Relaxed point defects in LaEuPd6 (P4/mmm)

Each is one defect in a periodic cell, named by the atoms that it adds and removes. Nearby atoms may have rearranged, and its site needn't be the most stable one. Unless it was free, the lattice is the bulk crystal's, which may come from another functional.

One interstitial H atom (Eu2HLa2Pd12), relaxed in r2SCAN with the lattice free:
17
Lattice="4.1956 0.0033 -0.0014 -8.3917 -4.2035 -8.3785 16.7901 16.7985 16.7581" pbc="T T T"
La -4.272 -4.183 -8.361
Pd -4.289 -2.106 -6.256
Eu -0.101 -0.047 -4.127
Pd 2.008 -0.017 -2.061
Pd -0.086 2.096 -2.082
Pd 2.018 2.101 0.018
La 4.12 4.188 -0.009
Pd 6.217 4.112 2.12
Pd 4.069 6.302 2.129
H 5.647 5.69 2.75
Eu 8.313 8.42 4.218
Pd 6.22 6.308 4.308
Pd 10.411 8.405 6.294
Pd 8.31 10.488 6.321
Pd 10.418 10.5 8.39
Pd 14.611 12.626 10.508
Pd 14.597 14.683 12.605
